Relaxed structures from a DFT study of an adlayer of CH3C on Si-terminated NbSi2(10-12)

They can include metastable forms and reference structures, such as a clean host or a free molecule. Learned potentials proposed many of the starting structures, and made any amorphous part.

A slab (C2H3Nb27Si60), relaxed in rev-vdW-DF2 with the first 45 atoms held:
92
Lattice="14.3393 0 0 -4.658 10.7008 0 0 0 25" pbc="T T F"
Si 10.837 1.617 6
Si 6.56 2.243 6.037
Si -0.275 5.184 6
Si 9.787 5.81 6.037
Si 2.952 8.751 6
Si -1.325 9.377 6.037
Si 13.782 0.504 6.487
Si 2.67 4.071 6.487
Si 5.897 7.638 6.487
Nb 8.364 0.541 6.881
Si 4.105 1.081 6.863
Nb 11.592 4.108 6.881
Si 7.332 4.648 6.863
Nb 0.479 7.674 6.881
Si 10.559 8.215 6.863
Nb 0.284 2.986 7.313
Nb 3.511 6.553 7.313
Nb 6.738 10.12 7.313
Nb 1.702 0.082 7.744
Nb 4.929 3.648 7.744
Nb 8.156 7.215 7.744
Si 9.119 3.031 7.763
Si -1.993 6.598 7.763
Si 1.234 10.165 7.763
Si 12.238 1.901 8.138
Si 1.126 5.468 8.138
Si 4.353 9.035 8.138
Si 6.803 2.023 8.588
Si 2.526 2.649 8.626
Si 10.03 5.59 8.588
Si 5.753 6.216 8.626
Si -1.082 9.157 8.588
Si 8.981 9.783 8.626
Si 9.748 0.911 9.076
Si -1.364 4.478 9.076
Si 1.863 8.045 9.076
Nb 4.331 0.947 9.47
Si 0.071 1.487 9.451
Nb 7.558 4.514 9.47
Si 3.298 5.054 9.451
Nb 10.785 8.081 9.47
Si 6.525 8.621 9.451
Nb 10.589 3.393 9.901
Nb -0.523 6.96 9.901
Nb 2.704 10.526 9.901
Nb 11.994 0.498 10.304
Si 5.08 3.42 10.32
Nb 0.891 4.057 10.328
Si 8.317 6.993 10.319
Nb 4.125 7.637 10.308
Si -2.796 10.565 10.325
Si 8.219 2.297 10.706
Si 11.448 5.865 10.707
Si 0.34 9.427 10.711
Si 2.739 2.424 11.239
Si 12.825 3.049 11.203
Si 5.958 5.999 11.246
Si 1.728 6.618 11.152
Si 4.947 10.187 11.158
Si 9.161 9.576 11.258
Si 5.702 1.321 11.707
Si 8.924 4.895 11.706
Si -2.191 8.46 11.715
Nb 3.55 4.954 12.042
Nb 6.753 8.515 12.045
Nb 0.301 1.398 12.053
Si 10.392 1.9 12.161
Si -0.698 5.501 12.18
Si 2.579 9.059 12.221
Nb 3.371 0.19 12.411
Nb 6.585 3.764 12.404
Nb 9.806 7.341 12.402
Si 12.24 0.364 12.948
Nb 7.955 0.897 12.865
Nb 11.17 4.465 12.862
Si 4.404 7.479 12.931
Nb 0.078 8.027 12.868
Si 1.24 4.05 12.951
Si 4.217 2.644 13.203
Si 7.416 6.202 13.212
Si -3.706 9.765 13.206
Si 8.914 3.302 13.619
Si 2.051 6.56 13.573
Si -2.204 6.872 13.624
Si 5.121 9.96 13.578
Si 1.026 10.435 13.617
Si 12.908 2.724 13.674
C 0.441 2.729 13.95
H 2.043 2.107 15.287
C 0.961 2.317 15.322
H 0.464 1.401 15.68
H 0.795 3.106 16.075

A slab (C2H3Nb27Si60), relaxed in rev-vdW-DF2 with the first 45 atoms held:
92
Lattice="14.3393 0 0 -4.658 10.7008 0 0 0 25" pbc="T T F"
Si 10.837 1.617 6
Si 6.56 2.243 6.037
Si -0.275 5.184 6
Si 9.787 5.81 6.037
Si 2.952 8.751 6
Si -1.325 9.377 6.037
Si 13.782 0.504 6.487
Si 2.67 4.071 6.487
Si 5.897 7.638 6.487
Nb 8.364 0.541 6.881
Si 4.105 1.081 6.863
Nb 11.592 4.108 6.881
Si 7.332 4.648 6.863
Nb 0.479 7.674 6.881
Si 10.559 8.215 6.863
Nb 0.284 2.986 7.313
Nb 3.511 6.553 7.313
Nb 6.738 10.12 7.313
Nb 1.702 0.082 7.744
Nb 4.929 3.648 7.744
Nb 8.156 7.215 7.744
Si 9.119 3.031 7.763
Si -1.993 6.598 7.763
Si 1.234 10.165 7.763
Si 12.238 1.901 8.138
Si 1.126 5.468 8.138
Si 4.353 9.035 8.138
Si 6.803 2.023 8.588
Si 2.526 2.649 8.626
Si 10.03 5.59 8.588
Si 5.753 6.216 8.626
Si -1.082 9.157 8.588
Si 8.981 9.783 8.626
Si 9.748 0.911 9.076
Si -1.364 4.478 9.076
Si 1.863 8.045 9.076
Nb 4.331 0.947 9.47
Si 0.071 1.487 9.451
Nb 7.558 4.514 9.47
Si 3.298 5.054 9.451
Nb 10.785 8.081 9.47
Si 6.525 8.621 9.451
Nb 10.589 3.393 9.901
Nb -0.523 6.96 9.901
Nb 2.704 10.526 9.901
Nb 12.009 0.492 10.309
Si 5.086 3.426 10.341
Nb 0.888 4.051 10.294
Si 8.314 6.989 10.324
Nb 4.125 7.624 10.305
Si -2.802 10.558 10.322
Si 8.231 2.287 10.703
Si 11.446 5.87 10.71
Si 0.338 9.433 10.705
Si 12.838 3.066 11.179
Si 5.984 6.005 11.222
Si 1.735 6.6 11.16
Si 9.18 9.561 11.248
Si 4.951 10.194 11.173
Si 2.747 2.444 11.26
Si 5.707 1.332 11.694
Si 8.934 4.877 11.711
Si -2.173 8.449 11.704
Nb 0.314 1.384 12.04
Nb 6.764 8.517 12.042
Nb 3.57 4.918 12.095
Si 10.457 1.905 12.215
Si -0.647 5.465 12.214
Si 2.578 9.04 12.207
Nb 3.364 0.179 12.412
Nb 9.814 7.332 12.405
Nb 6.544 3.789 12.47
Si 12.264 0.23 12.946
Nb 7.966 0.897 12.861
Si 1.144 3.812 12.919
Nb 11.192 4.454 12.862
Si 4.346 7.422 12.93
Nb 0.091 8.016 12.854
Si 7.466 6.212 13.209
Si -3.687 9.759 13.199
Si 4.13 2.459 13.347
Si 12.807 2.602 13.573
Si 8.916 3.297 13.619
Si 1.767 6.22 13.577
Si -2.187 6.859 13.602
Si 4.955 9.782 13.578
Si 1.052 10.409 13.612
C 4.82 4.094 13.811
C 4.848 4.623 15.232
H 5.188 5.674 15.236
H 3.852 4.594 15.709
H 5.543 4.052 15.869

A slab (C2H3Nb27Si60), relaxed in rev-vdW-DF2 with the first 45 atoms held:
92
Lattice="14.3393 0 0 -4.658 10.7008 0 0 0 25" pbc="T T F"
Si 10.837 1.617 6
Si 6.56 2.243 6.037
Si -0.275 5.184 6
Si 9.787 5.81 6.037
Si 2.952 8.751 6
Si -1.325 9.377 6.037
Si 13.782 0.504 6.487
Si 2.67 4.071 6.487
Si 5.897 7.638 6.487
Nb 8.364 0.541 6.881
Si 4.105 1.081 6.863
Nb 11.592 4.108 6.881
Si 7.332 4.648 6.863
Nb 0.479 7.674 6.881
Si 10.559 8.215 6.863
Nb 0.284 2.986 7.313
Nb 3.511 6.553 7.313
Nb 6.738 10.12 7.313
Nb 1.702 0.082 7.744
Nb 4.929 3.648 7.744
Nb 8.156 7.215 7.744
Si 9.119 3.031 7.763
Si -1.993 6.598 7.763
Si 1.234 10.165 7.763
Si 12.238 1.901 8.138
Si 1.126 5.468 8.138
Si 4.353 9.035 8.138
Si 6.803 2.023 8.588
Si 2.526 2.649 8.626
Si 10.03 5.59 8.588
Si 5.753 6.216 8.626
Si -1.082 9.157 8.588
Si 8.981 9.783 8.626
Si 9.748 0.911 9.076
Si -1.364 4.478 9.076
Si 1.863 8.045 9.076
Nb 4.331 0.947 9.47
Si 0.071 1.487 9.451
Nb 7.558 4.514 9.47
Si 3.298 5.054 9.451
Nb 10.785 8.081 9.47
Si 6.525 8.621 9.451
Nb 10.589 3.393 9.901
Nb -0.523 6.96 9.901
Nb 2.704 10.526 9.901
Nb 12.007 0.499 10.311
Si 5.086 3.423 10.32
Nb 0.891 4.061 10.311
Si 8.308 7 10.324
Nb 4.124 7.636 10.34
Si -2.8 10.555 10.323
Si 8.217 2.303 10.7
Si 11.457 5.869 10.71
Si 0.34 9.433 10.714
Si 2.708 2.418 11.249
Si 12.839 3.07 11.175
Si 1.711 6.627 11.172
Si 4.943 10.174 11.221
Si 5.937 5.986 11.259
Si 9.165 9.557 11.253
Si 5.698 1.329 11.718
Si 8.959 4.861 11.674
Si -2.176 8.464 11.711
Nb 0.292 1.372 12.05
Nb 3.519 4.935 12.027
Nb 6.754 8.488 12.058
Si 10.447 1.951 12.172
Si -0.664 5.472 12.208
Si 2.544 9.075 12.193
Nb 3.353 0.204 12.412
Nb 6.585 3.766 12.41
Nb 9.825 7.327 12.403
Nb 7.973 0.914 12.848
Si 12.192 0.3 12.947
Si 1.143 3.808 12.946
Nb 11.191 4.468 12.87
Nb 0.083 8.019 12.867
Si 4.183 7.334 12.986
Si 7.51 6.177 13.148
Si 4.179 2.636 13.2
Si -3.706 9.761 13.206
Si 12.841 2.662 13.581
Si 8.914 3.317 13.621
Si 1.727 6.178 13.576
Si -2.189 6.875 13.611
Si 1.039 10.452 13.621
Si 5.201 10.029 13.681
C 5.433 8.198 14.029
C 5.841 7.741 15.425
H 6.012 6.652 15.474
H 6.77 8.235 15.754
H 5.056 7.981 16.162

A slab (C8H12Nb27Si60), relaxed in rev-vdW-DF2 with the first 45 atoms held:
107
Lattice="14.3393 0 0 -4.658 10.7008 0 0 0 25" pbc="T T F"
Si 10.837 1.617 6
Si 6.56 2.243 6.037
Si -0.275 5.184 6
Si 9.787 5.81 6.037
Si 2.952 8.751 6
Si -1.325 9.377 6.037
Si 13.782 0.504 6.487
Si 2.67 4.071 6.487
Si 5.897 7.638 6.487
Nb 8.364 0.541 6.881
Si 4.105 1.081 6.863
Nb 11.592 4.108 6.881
Si 7.332 4.648 6.863
Nb 0.479 7.674 6.881
Si 10.559 8.215 6.863
Nb 0.284 2.986 7.313
Nb 3.511 6.553 7.313
Nb 6.738 10.12 7.313
Nb 1.702 0.082 7.744
Nb 4.929 3.648 7.744
Nb 8.156 7.215 7.744
Si 9.119 3.031 7.763
Si -1.993 6.598 7.763
Si 1.234 10.165 7.763
Si 12.238 1.901 8.138
Si 1.126 5.468 8.138
Si 4.353 9.035 8.138
Si 6.803 2.023 8.588
Si 2.526 2.649 8.626
Si 10.03 5.59 8.588
Si 5.753 6.216 8.626
Si -1.082 9.157 8.588
Si 8.981 9.783 8.626
Si 9.748 0.911 9.076
Si -1.364 4.478 9.076
Si 1.863 8.045 9.076
Nb 4.331 0.947 9.47
Si 0.071 1.487 9.451
Nb 7.558 4.514 9.47
Si 3.298 5.054 9.451
Nb 10.785 8.081 9.47
Si 6.525 8.621 9.451
Nb 10.589 3.393 9.901
Nb -0.523 6.96 9.901
Nb 2.704 10.526 9.901
Nb 11.989 0.498 10.327
Si 5.098 3.433 10.328
Nb 0.882 4.061 10.322
Si 8.309 6.996 10.321
Nb 4.109 7.626 10.328
Si -2.801 10.562 10.326
Si 8.205 2.299 10.733
Si 11.433 5.867 10.703
Si 0.326 9.422 10.704
Si 2.738 2.439 11.22
Si 12.835 3.048 11.187
Si 5.986 6.014 11.226
Si 1.727 6.612 11.186
Si 9.197 9.58 11.233
Si 4.961 10.181 11.178
Si 5.691 1.317 11.679
Si 8.902 4.893 11.714
Si -2.195 8.465 11.713
Nb 0.315 1.402 12.068
Si 10.348 1.933 12.105
Nb 3.553 4.963 12.052
Si -0.742 5.489 12.121
Nb 6.775 8.541 12.055
Si 2.49 9.044 12.134
Nb 3.366 0.193 12.403
Nb 9.81 7.334 12.404
Nb 6.595 3.757 12.498
Si 12.34 0.514 12.928
Nb 7.918 0.907 12.913
Si 1.235 4.101 12.93
Nb 11.171 4.462 12.862
Si 4.476 7.638 12.939
Nb 0.055 8.005 12.864
Si 4.173 2.635 13.197
Si 7.404 6.24 13.233
Si -3.696 9.766 13.22
Si -2.213 6.861 13.62
Si 0.995 10.387 13.606
Si 12.99 2.84 13.671
Si 1.887 6.412 13.677
Si 5.079 9.93 13.671
Si 9.024 3.383 13.762
C 0.488 2.792 13.959
C 3.727 6.326 13.96
C 6.922 9.912 13.959
C 7.422 2.554 14.232
H 2.098 2.223 15.306
C 1.014 2.424 15.34
H 5.319 5.729 15.312
C 4.238 5.948 15.343
H 8.526 9.341 15.308
C 7.442 9.546 15.341
H 0.529 1.512 15.724
H 5.907 2.14 15.709
C 6.893 2.632 15.654
H 3.735 5.043 15.724
H 6.954 8.634 15.725
H 6.767 3.67 16.005
H 0.842 3.233 16.072
H 4.079 6.758 16.076
H 7.272 10.354 16.073
H 7.557 2.112 16.366

A slab (C8H12Nb27Si60), relaxed in rev-vdW-DF2 with the first 45 atoms held:
107
Lattice="14.3393 0 0 -4.658 10.7008 0 0 0 25" pbc="T T F"
Si 10.837 1.617 6
Si 6.56 2.243 6.037
Si -0.275 5.184 6
Si 9.787 5.81 6.037
Si 2.952 8.751 6
Si -1.325 9.377 6.037
Si 13.782 0.504 6.487
Si 2.67 4.071 6.487
Si 5.897 7.638 6.487
Nb 8.364 0.541 6.881
Si 4.105 1.081 6.863
Nb 11.592 4.108 6.881
Si 7.332 4.648 6.863
Nb 0.479 7.674 6.881
Si 10.559 8.215 6.863
Nb 0.284 2.986 7.313
Nb 3.511 6.553 7.313
Nb 6.738 10.12 7.313
Nb 1.702 0.082 7.744
Nb 4.929 3.648 7.744
Nb 8.156 7.215 7.744
Si 9.119 3.031 7.763
Si -1.993 6.598 7.763
Si 1.234 10.165 7.763
Si 12.238 1.901 8.138
Si 1.126 5.468 8.138
Si 4.353 9.035 8.138
Si 6.803 2.023 8.588
Si 2.526 2.649 8.626
Si 10.03 5.59 8.588
Si 5.753 6.216 8.626
Si -1.082 9.157 8.588
Si 8.981 9.783 8.626
Si 9.748 0.911 9.076
Si -1.364 4.478 9.076
Si 1.863 8.045 9.076
Nb 4.331 0.947 9.47
Si 0.071 1.487 9.451
Nb 7.558 4.514 9.47
Si 3.298 5.054 9.451
Nb 10.785 8.081 9.47
Si 6.525 8.621 9.451
Nb 10.589 3.393 9.901
Nb -0.523 6.96 9.901
Nb 2.704 10.526 9.901
Nb 11.994 0.487 10.326
Si 5.083 3.423 10.333
Nb 0.88 4.059 10.325
Si 8.333 6.996 10.328
Nb 4.121 7.632 10.303
Si -2.808 10.566 10.327
Si 8.222 2.277 10.692
Si 11.438 5.866 10.737
Si 0.327 9.429 10.699
Si 1.738 6.591 11.138
Si 2.761 2.45 11.245
Si 12.845 3.047 11.177
Si 5.985 6.014 11.19
Si 9.197 9.575 11.232
Si 4.942 10.17 11.189
Si 5.695 1.333 11.689
Si 8.913 4.864 11.687
Si -2.201 8.447 11.711
Nb 0.311 1.412 12.064
Si 10.361 1.914 12.143
Nb 3.592 4.937 12.079
Si -0.725 5.512 12.137
Nb 6.762 8.518 12.053
Si 2.51 9.043 12.138
Nb 3.372 0.169 12.411
Nb 6.529 3.789 12.461
Nb 9.822 7.323 12.489
Nb 7.939 0.888 12.85
Nb 0.084 8.024 12.847
Si 1.254 4.099 12.929
Nb 11.141 4.476 12.916
Si 12.311 0.493 12.952
Si 4.347 7.562 12.95
Si 7.422 6.217 13.19
Si -3.699 9.804 13.218
Si 4.158 2.47 13.337
Si 8.873 3.263 13.628
Si 2.092 6.577 13.571
Si 1.049 10.407 13.622
Si 12.972 2.801 13.667
Si 5.011 9.878 13.681
C 4.819 4.113 13.822
Si -2.076 6.972 13.769
C 6.878 9.854 13.945
C 0.487 2.786 13.953
C 10.68 6.123 14.237
C 4.817 4.645 15.241
H 5.153 5.698 15.25
H 2.061 2.163 15.321
C 0.987 2.417 15.345
H 8.482 9.279 15.298
C 7.396 9.476 15.328
H 0.459 1.534 15.741
H 3.811 4.615 15.698
H 9.132 5.731 15.688
C 10.13 6.201 15.65
H 6.911 8.558 15.7
H 5.502 4.08 15.895
H 10.022 7.239 16.01
H 0.851 3.243 16.065
H 7.218 10.275 16.069
H 10.772 5.662 16.366

A slab (C8H12Nb27Si60), relaxed in rev-vdW-DF2 with the first 45 atoms held:
107
Lattice="14.3393 0 0 -4.658 10.7008 0 0 0 25" pbc="T T F"
Si 10.837 1.617 6
Si 6.56 2.243 6.037
Si -0.275 5.184 6
Si 9.787 5.81 6.037
Si 2.952 8.751 6
Si -1.325 9.377 6.037
Si 13.782 0.504 6.487
Si 2.67 4.071 6.487
Si 5.897 7.638 6.487
Nb 8.364 0.541 6.881
Si 4.105 1.081 6.863
Nb 11.592 4.108 6.881
Si 7.332 4.648 6.863
Nb 0.479 7.674 6.881
Si 10.559 8.215 6.863
Nb 0.284 2.986 7.313
Nb 3.511 6.553 7.313
Nb 6.738 10.12 7.313
Nb 1.702 0.082 7.744
Nb 4.929 3.648 7.744
Nb 8.156 7.215 7.744
Si 9.119 3.031 7.763
Si -1.993 6.598 7.763
Si 1.234 10.165 7.763
Si 12.238 1.901 8.138
Si 1.126 5.468 8.138
Si 4.353 9.035 8.138
Si 6.803 2.023 8.588
Si 2.526 2.649 8.626
Si 10.03 5.59 8.588
Si 5.753 6.216 8.626
Si -1.082 9.157 8.588
Si 8.981 9.783 8.626
Si 9.748 0.911 9.076
Si -1.364 4.478 9.076
Si 1.863 8.045 9.076
Nb 4.331 0.947 9.47
Si 0.071 1.487 9.451
Nb 7.558 4.514 9.47
Si 3.298 5.054 9.451
Nb 10.785 8.081 9.47
Si 6.525 8.621 9.451
Nb 10.589 3.393 9.901
Nb -0.523 6.96 9.901
Nb 2.704 10.526 9.901
Nb 11.993 0.488 10.324
Si 5.085 3.425 10.329
Nb 0.884 4.054 10.322
Si 8.316 6.996 10.327
Nb 4.115 7.635 10.312
Si -2.792 10.568 10.334
Si 8.216 2.287 10.69
Si 11.443 5.855 10.704
Si 0.322 9.428 10.728
Si 1.749 6.585 11.14
Si 2.769 2.448 11.232
Si 12.841 3.047 11.19
Si 5.991 6.02 11.198
Si 9.177 9.567 11.231
Si 4.937 10.176 11.197
Si 5.681 1.33 11.701
Si 8.92 4.877 11.705
Si -2.185 8.438 11.679
Nb 0.32 1.402 12.06
Si 10.361 1.923 12.126
Nb 3.597 4.935 12.068
Nb 6.747 8.52 12.065
Si 2.478 9.052 12.113
Si -0.687 5.494 12.172
Nb 9.826 7.321 12.4
Nb 3.381 0.157 12.508
Nb 6.521 3.802 12.461
Si 12.306 0.514 12.947
Nb 7.948 0.906 12.855
Si 1.268 4.096 12.941
Nb 11.166 4.44 12.862
Nb 0.056 8.036 12.901
Si 4.305 7.574 12.959
Si 7.454 6.214 13.199
Si -3.7 9.763 13.189
Si 4.138 2.525 13.338
Si 8.893 3.311 13.625
Si 2.06 6.521 13.595
Si -2.226 6.821 13.607
Si 13.003 2.844 13.675
Si 5.013 9.877 13.685
C 4.836 4.17 13.817
Si 1.177 10.49 13.753
C 6.876 9.878 13.948
C 0.515 2.773 13.957
C -0.415 9.662 14.248
C 4.828 4.692 15.239
H 2.08 2.151 15.337
H 5.181 5.74 15.257
H 8.495 9.295 15.284
C 7.411 9.496 15.324
C 1.004 2.392 15.35
H 0.48 1.498 15.729
H 3.818 4.675 15.687
H 6.928 8.579 15.702
H -1.925 9.307 15.744
C -0.922 9.763 15.675
H 5.499 4.114 15.895
H 3.65 0.106 16.025
H 0.85 3.207 16.078
H 7.241 10.296 16.066
H -0.267 9.222 16.378

A slab (C8H12Nb27Si60), relaxed in rev-vdW-DF2 with the first 45 atoms held:
107
Lattice="14.3393 0 0 -4.658 10.7008 0 0 0 25" pbc="T T F"
Si 10.837 1.617 6
Si 6.56 2.243 6.037
Si -0.275 5.184 6
Si 9.787 5.81 6.037
Si 2.952 8.751 6
Si -1.325 9.377 6.037
Si 13.782 0.504 6.487
Si 2.67 4.071 6.487
Si 5.897 7.638 6.487
Nb 8.364 0.541 6.881
Si 4.105 1.081 6.863
Nb 11.592 4.108 6.881
Si 7.332 4.648 6.863
Nb 0.479 7.674 6.881
Si 10.559 8.215 6.863
Nb 0.284 2.986 7.313
Nb 3.511 6.553 7.313
Nb 6.738 10.12 7.313
Nb 1.702 0.082 7.744
Nb 4.929 3.648 7.744
Nb 8.156 7.215 7.744
Si 9.119 3.031 7.763
Si -1.993 6.598 7.763
Si 1.234 10.165 7.763
Si 12.238 1.901 8.138
Si 1.126 5.468 8.138
Si 4.353 9.035 8.138
Si 6.803 2.023 8.588
Si 2.526 2.649 8.626
Si 10.03 5.59 8.588
Si 5.753 6.216 8.626
Si -1.082 9.157 8.588
Si 8.981 9.783 8.626
Si 9.748 0.911 9.076
Si -1.364 4.478 9.076
Si 1.863 8.045 9.076
Nb 4.331 0.947 9.47
Si 0.071 1.487 9.451
Nb 7.558 4.514 9.47
Si 3.298 5.054 9.451
Nb 10.785 8.081 9.47
Si 6.525 8.621 9.451
Nb 10.589 3.393 9.901
Nb -0.523 6.96 9.901
Nb 2.704 10.526 9.901
Nb 11.995 0.487 10.319
Si 5.071 3.436 10.317
Nb 0.878 4.061 10.323
Si 8.303 7.001 10.32
Nb 4.114 7.624 10.324
Si -2.803 10.565 10.322
Si 8.224 2.283 10.699
Si 11.431 5.859 10.704
Si 0.326 9.431 10.699
Si 2.744 2.453 11.237
Si 12.835 3.043 11.191
Si 1.724 6.622 11.181
Si 9.198 9.58 11.232
Si 4.958 10.182 11.191
Si 6.003 6.006 11.289
Si 5.695 1.339 11.707
Si 8.922 4.884 11.675
Si -2.193 8.47 11.708
Nb 0.325 1.402 12.063
Si 10.395 1.91 12.115
Nb 3.547 4.983 12.07
Si -0.744 5.484 12.12
Nb 6.772 8.523 12.071
Si 2.472 9.064 12.12
Nb 3.373 0.207 12.391
Nb 9.825 7.34 12.388
Nb 6.597 3.743 12.46
Si 12.355 0.51 12.925
Nb 7.954 0.919 12.862
Si 1.239 4.091 12.931
Nb 11.164 4.45 12.871
Si 4.439 7.699 12.931
Nb 0.043 8.036 12.86
Si 4.18 2.636 13.228
Si -3.685 9.762 13.213
Si 7.524 6.215 13.33
Si -2.209 6.853 13.617
Si 1.032 10.443 13.634
Si 12.983 2.841 13.683
Si 8.835 3.427 13.718
Si 1.846 6.417 13.655
Si 5.106 10.009 13.695
C 0.483 2.786 13.96
C 3.678 6.405 13.964
C 6.944 9.913 13.967
C 7.426 4.669 14.355
H 2.091 2.2 15.304
C 1.009 2.411 15.34
H 8.544 9.328 15.32
C 4.141 6.163 15.393
C 7.463 9.549 15.352
H 5.235 6.24 15.473
H 0.517 1.502 15.723
H 6.96 8.65 15.745
C 7.034 4.426 15.802
H 3.85 5.162 15.75
H 5.969 4.167 15.907
H 0.845 3.218 16.074
H 3.707 6.904 16.088
H 7.305 10.364 16.079
H 7.599 3.577 16.222
H 7.237 5.3 16.443

A slab (C12H18Nb27Si60), relaxed in rev-vdW-DF2 with the first 45 atoms held:
117
Lattice="14.3393 0 0 -4.658 10.7008 0 0 0 25" pbc="T T F"
Si 10.837 1.617 6
Si 6.56 2.243 6.037
Si -0.275 5.184 6
Si 9.787 5.81 6.037
Si 2.952 8.751 6
Si -1.325 9.377 6.037
Si 13.782 0.504 6.487
Si 2.67 4.071 6.487
Si 5.897 7.638 6.487
Nb 8.364 0.541 6.881
Si 4.105 1.081 6.863
Nb 11.592 4.108 6.881
Si 7.332 4.648 6.863
Nb 0.479 7.674 6.881
Si 10.559 8.215 6.863
Nb 0.284 2.986 7.313
Nb 3.511 6.553 7.313
Nb 6.738 10.12 7.313
Nb 1.702 0.082 7.744
Nb 4.929 3.648 7.744
Nb 8.156 7.215 7.744
Si 9.119 3.031 7.763
Si -1.993 6.598 7.763
Si 1.234 10.165 7.763
Si 12.238 1.901 8.138
Si 1.126 5.468 8.138
Si 4.353 9.035 8.138
Si 6.803 2.023 8.588
Si 2.526 2.649 8.626
Si 10.03 5.59 8.588
Si 5.753 6.216 8.626
Si -1.082 9.157 8.588
Si 8.981 9.783 8.626
Si 9.748 0.911 9.076
Si -1.364 4.478 9.076
Si 1.863 8.045 9.076
Nb 4.331 0.947 9.47
Si 0.071 1.487 9.451
Nb 7.558 4.514 9.47
Si 3.298 5.054 9.451
Nb 10.785 8.081 9.47
Si 6.525 8.621 9.451
Nb 10.589 3.393 9.901
Nb -0.523 6.96 9.901
Nb 2.704 10.526 9.901
Nb 11.993 0.494 10.332
Si 5.104 3.423 10.327
Nb 0.881 4.061 10.332
Si 8.331 6.99 10.327
Nb 4.108 7.628 10.332
Si -2.781 10.557 10.327
Si 8.199 2.299 10.731
Si 11.426 5.866 10.731
Si 0.314 9.433 10.731
Si 2.748 2.436 11.211
Si 12.853 3.045 11.178
Si 5.976 6.003 11.211
Si 1.74 6.612 11.178
Si 9.203 9.57 11.211
Si 4.968 10.179 11.178
Si 5.674 1.303 11.693
Si 8.901 4.87 11.693
Si -2.211 8.437 11.693
Nb 0.327 1.393 12.052
Si 10.352 1.922 12.099
Nb 3.554 4.96 12.052
Si -0.76 5.489 12.099
Nb 6.782 8.526 12.052
Si 2.467 9.056 12.099
Nb 3.376 0.186 12.505
Nb 6.603 3.753 12.505
Nb 9.831 7.32 12.505
Si 12.347 0.493 12.936
Nb 7.931 0.891 12.9
Si 1.234 4.06 12.936
Nb 11.158 4.458 12.9
Si 4.462 7.627 12.936
Nb 0.046 8.025 12.9
Si 4.14 2.676 13.219
Si 7.367 6.243 13.219
Si -3.745 9.81 13.218
Si 12.97 2.767 13.661
Si 9.02 3.293 13.739
Si 1.858 6.334 13.661
Si -2.092 6.859 13.739
Si 5.085 9.901 13.661
Si 1.134 10.426 13.738
C 0.472 2.753 13.958
C 3.699 6.32 13.958
C 6.926 9.887 13.958
C 7.38 2.565 14.22
C 10.606 6.134 14.22
C -0.505 9.699 14.22
H 2.065 2.149 15.304
C 0.986 2.381 15.341
H 5.292 5.712 15.303
C 4.213 5.947 15.34
H 8.519 9.279 15.303
C 7.441 9.514 15.34
C 6.85 2.601 15.642
C 10.077 6.167 15.642
C -1.034 9.735 15.642
H 0.476 1.486 15.734
H 5.828 2.183 15.67
H 3.701 5.053 15.735
H 9.053 5.75 15.669
H 6.928 8.62 15.735
H -2.057 9.318 15.67
H 3.567 0.061 16.045
H 6.793 3.628 16.044
H 10.02 7.194 16.045
H 0.844 3.201 16.067
H 4.073 6.767 16.067
H 7.301 10.334 16.067
H 7.468 2.002 16.331
H 10.694 5.565 16.33
H -0.417 9.134 16.33
